Relaxed structures: Hg0.375Cd0.125Mg0.5Te/Cd0.3125Mg0.6875Te on CdTe(110)

Each layer is strained to the substrate's lattice, and an alloy is one quasirandom cell.

A superlattice of the two layers (Cd14Hg12Mg38Te64), relaxed in r2SCAN:
128
Lattice="9.232 0 0 0 13.056 0 0 0 36.4402" pbc="T T T"
Te 2.341 4.94 1.126
Te 6.878 4.91 1.115
Hg 9.221 6.541 1.121
Mg 4.621 6.563 1.139
Te 2.311 11.378 1.114
Te 6.926 11.356 1.137
Hg 0.001 13.027 1.133
Hg 4.621 13.034 1.13
Te 9.225 1.639 3.424
Hg 2.315 3.265 3.422
Cd 6.914 3.286 3.436
Te 4.654 8.139 3.436
Cd 2.315 9.764 3.443
Mg 6.92 9.782 3.436
Te 4.625 1.611 3.455
Te 9.201 8.166 3.465
Te 2.315 4.97 5.704
Mg 4.631 6.532 5.72
Mg 9.223 6.515 5.716
Te 2.338 11.419 5.746
Te 6.873 11.393 5.712
Mg 4.611 13.037 5.717
Hg 9.217 13.024 5.718
Te 6.924 4.93 5.751
Te 9.227 8.199 7.945
Te 4.657 1.637 7.959
Te 9.21 1.664 7.997
Hg 2.322 3.266 7.987
Mg 6.922 3.272 7.994
Te 4.615 8.167 7.99
Mg 2.311 9.759 7.987
Mg 6.915 9.77 7.983
Te 2.339 4.942 10.281
Te 6.88 4.907 10.251
Hg 9.219 6.538 10.271
Mg 4.625 6.562 10.274
Te 2.312 11.381 10.257
Te 6.928 11.355 10.276
Hg 0.001 13.028 10.275
Hg 4.624 13.035 10.27
Te 4.625 1.612 12.594
Te 9.224 1.639 12.567
Hg 2.314 3.265 12.572
Cd 6.915 3.29 12.576
Te 4.654 8.138 12.572
Te 9.201 8.17 12.61
Cd 2.317 9.765 12.585
Mg 6.919 9.783 12.576
Te 6.924 4.939 14.887
Te 2.313 4.976 14.853
Mg 4.631 6.537 14.859
Mg 9.223 6.527 14.867
Te 2.339 11.415 14.891
Te 6.871 11.388 14.857
Mg 4.611 13.039 14.856
Hg 9.215 13.02 14.857
Te 4.656 1.648 17.096
Te 9.2 1.671 17.133
Hg 2.316 3.278 17.135
Mg 6.917 3.289 17.133
Te 4.617 8.163 17.134
Te 9.228 8.164 17.136
Mg 2.305 9.749 17.132
Mg 6.924 9.76 17.13
Cd 4.624 0.001 19.407
Te 6.924 4.912 19.405
Mg 4.627 6.521 19.396
Mg 9.224 6.519 19.401
Te 2.312 11.407 19.376
Te 6.923 11.382 19.402
Cd 9.227 13.043 19.409
Te 2.311 4.95 19.453
Te 4.619 1.67 21.705
Te 9.23 1.692 21.676
Mg 2.315 3.262 21.677
Mg 6.919 3.273 21.674
Te 4.655 8.138 21.674
Te 9.2 8.144 21.675
Cd 2.313 9.761 21.684
Mg 6.925 9.775 21.68
Te 2.31 4.945 23.909
Te 6.925 4.915 23.942
Mg 4.625 6.519 23.948
Mg 9.225 6.519 23.947
Te 6.89 11.404 23.944
Mg 4.621 13.048 23.937
Cd 9.224 13.035 23.941
Te 2.337 11.429 23.98
Te 4.651 1.654 26.181
Te 9.2 1.677 26.212
Cd 2.316 3.275 26.21
Mg 6.918 3.294 26.215
Te 4.62 8.158 26.214
Te 9.227 8.161 26.21
Mg 2.308 9.744 26.207
Mg 6.923 9.766 26.207
Cd 4.622 0 28.487
Te 2.31 4.94 28.514
Te 6.923 4.913 28.488
Mg 4.623 6.52 28.48
Mg 9.226 6.519 28.476
Te 2.31 11.405 28.452
Te 6.923 11.381 28.484
Cd 9.227 13.045 28.487
Te 4.617 1.671 30.784
Te 9.231 1.692 30.756
Mg 2.314 3.264 30.75
Mg 6.918 3.271 30.755
Te 4.653 8.137 30.757
Te 9.2 8.143 30.751
Cd 2.312 9.761 30.763
Mg 6.924 9.773 30.76
Te 2.31 4.941 32.984
Te 6.923 4.909 33.025
Mg 4.624 6.515 33.031
Mg 9.225 6.509 33.016
Te 6.887 11.41 33.018
Mg 4.619 13.049 33.017
Cd 9.222 13.037 33.023
Te 2.336 11.434 33.056
Te 9.225 8.201 35.238
Te 4.65 1.646 35.263
Te 9.203 1.672 35.296
Cd 2.317 3.263 35.284
Mg 6.92 3.281 35.296
Te 4.618 8.163 35.292
Mg 2.316 9.755 35.283
Mg 6.911 9.778 35.281
